Relaxed surfaces of Pd3Te2 (Cmcm)

Miller indices refer to the conventional cell with roughly a = 3.9 Å, b = 12.8 Å, c = 8.0 Å. A slab's termination, or an adsorbate's site, needn't be the most stable one. Unless it was free, the lattice is the bulk crystal's, which may come from another functional.

A (130) slab (18 Pd and 12 Te atoms), relaxed in RPBE:
30
Lattice="8.0781 0 0 0 8.7931 0 0 0 22.4305" pbc="T T F"
Te 2.02 0.435 7.489
Pd 6.059 3.949 7.894
Te 0.104 5.417 8.296
Te 3.935 5.417 8.296
Pd 0.532 2.519 8.416
Pd 3.507 2.519 8.416
Pd 4.477 8.304 8.442
Pd 7.64 8.304 8.442
Te 6.059 1.584 8.992
Pd 2.02 7.197 9.343
Pd 6.059 6.268 9.864
Te 2.02 2.894 10.631
Pd 0.562 5.236 11.029
Pd 3.477 5.236 11.029
Te 0 8.013 11.215
Te 4.039 8.013 11.215
Pd 4.601 1.997 11.401
Pd 7.516 1.997 11.401
Te 6.059 4.339 11.8
Pd 2.02 0.965 12.567
Pd 6.059 0.036 13.088
Te 2.02 5.649 13.439
Pd 4.571 4.714 14.015
Pd 7.546 4.714 14.015
Pd 0.438 7.722 13.989
Pd 3.601 7.722 13.989
Te 4.143 1.816 14.134
Te 7.974 1.816 14.134
Pd 2.02 3.284 14.537
Te 6.059 6.798 14.941

A (130) slab with O added as an adsorbate (1 O, 18 Pd and 12 Te atoms), relaxed in RPBE with the first 18 atoms held:
31
Lattice="8.0781 0 0 0 8.7931 0 0 0 22.4305" pbc="T T F"
Te 2.02 0.435 6.239
Pd 6.059 3.949 6.644
Te 0.104 5.417 7.046
Te 3.935 5.417 7.046
Pd 0.532 2.519 7.166
Pd 3.507 2.519 7.166
Pd 4.477 8.304 7.192
Pd 7.64 8.304 7.192
Te 6.059 1.584 7.742
Pd 2.02 7.197 8.093
Pd 6.059 6.268 8.614
Te 2.02 2.894 9.381
Pd 0.562 5.236 9.779
Pd 3.477 5.236 9.779
Te 0 8.013 9.965
Te 4.039 8.013 9.965
Pd 4.601 1.997 10.151
Pd 7.516 1.997 10.151
Te 6.059 4.367 10.579
Pd 2.02 0.906 11.199
Pd 6.059 0.32 12.03
Pd 2.02 3.732 12.029
Pd 4.495 5.318 12.529
Pd 7.622 5.318 12.529
Te 0.075 1.906 12.855
Te 3.964 1.906 12.855
Pd 0.449 7.964 12.86
Pd 3.59 7.964 12.86
Te 2.02 5.9 13.558
Te 6.059 7.079 13.83
O 2.02 5.523 15.365

A (130) slab with O added as an adsorbate (1 O, 18 Pd and 12 Te atoms), relaxed in RPBE with the first 18 atoms held:
31
Lattice="8.0781 0 0 0 8.7931 0 0 0 22.4305" pbc="T T F"
Te 2.02 0.435 6.239
Pd 6.059 3.949 6.644
Te 0.104 5.417 7.046
Te 3.935 5.417 7.046
Pd 0.532 2.519 7.166
Pd 3.507 2.519 7.166
Pd 4.477 8.304 7.192
Pd 7.64 8.304 7.192
Te 6.059 1.584 7.742
Pd 2.02 7.197 8.093
Pd 6.059 6.268 8.614
Te 2.02 2.894 9.381
Pd 0.562 5.236 9.779
Pd 3.477 5.236 9.779
Te 0 8.013 9.965
Te 4.039 8.013 9.965
Pd 4.601 1.997 10.151
Pd 7.516 1.997 10.151
Te 6.059 4.385 10.584
Pd 2.02 0.895 11.105
Pd 6.059 8.73 11.684
Pd 2.02 3.791 12.007
Pd 4.469 5.426 12.48
Pd 7.648 5.426 12.48
Te 4.156 1.932 12.863
Te 7.961 1.932 12.863
Pd 0.469 8.088 12.905
Pd 3.57 8.088 12.905
O 6.059 2.428 13.601
Te 2.02 5.95 13.612
Te 6.059 7.092 13.832

A (130) slab (18 Pd and 12 Te atoms), relaxed in RPBE with the first 18 atoms held:
30
Lattice="8.0781 0 0 0 8.7931 0 0 0 22.4305" pbc="T T F"
Te 2.02 0.435 6.239
Pd 6.059 3.949 6.644
Te 0.104 5.417 7.046
Te 3.935 5.417 7.046
Pd 0.532 2.519 7.166
Pd 3.507 2.519 7.166
Pd 4.477 8.304 7.192
Pd 7.64 8.304 7.192
Te 6.059 1.584 7.742
Pd 2.02 7.197 8.093
Pd 6.059 6.268 8.614
Te 2.02 2.894 9.381
Pd 0.562 5.236 9.779
Pd 3.477 5.236 9.779
Te 0 8.013 9.965
Te 4.039 8.013 9.965
Pd 4.601 1.997 10.151
Pd 7.516 1.997 10.151
Te 6.059 4.354 10.581
Pd 2.02 0.89 11.177
Pd 6.059 0.271 12.024
Pd 2.02 3.72 12.03
Pd 4.48 5.236 12.545
Pd 7.637 5.236 12.545
Te 0.081 1.822 12.84
Te 3.958 1.822 12.84
Pd 0.484 7.87 12.805
Pd 3.555 7.87 12.805
Te 2.02 5.798 13.706
Te 6.059 7.02 13.783
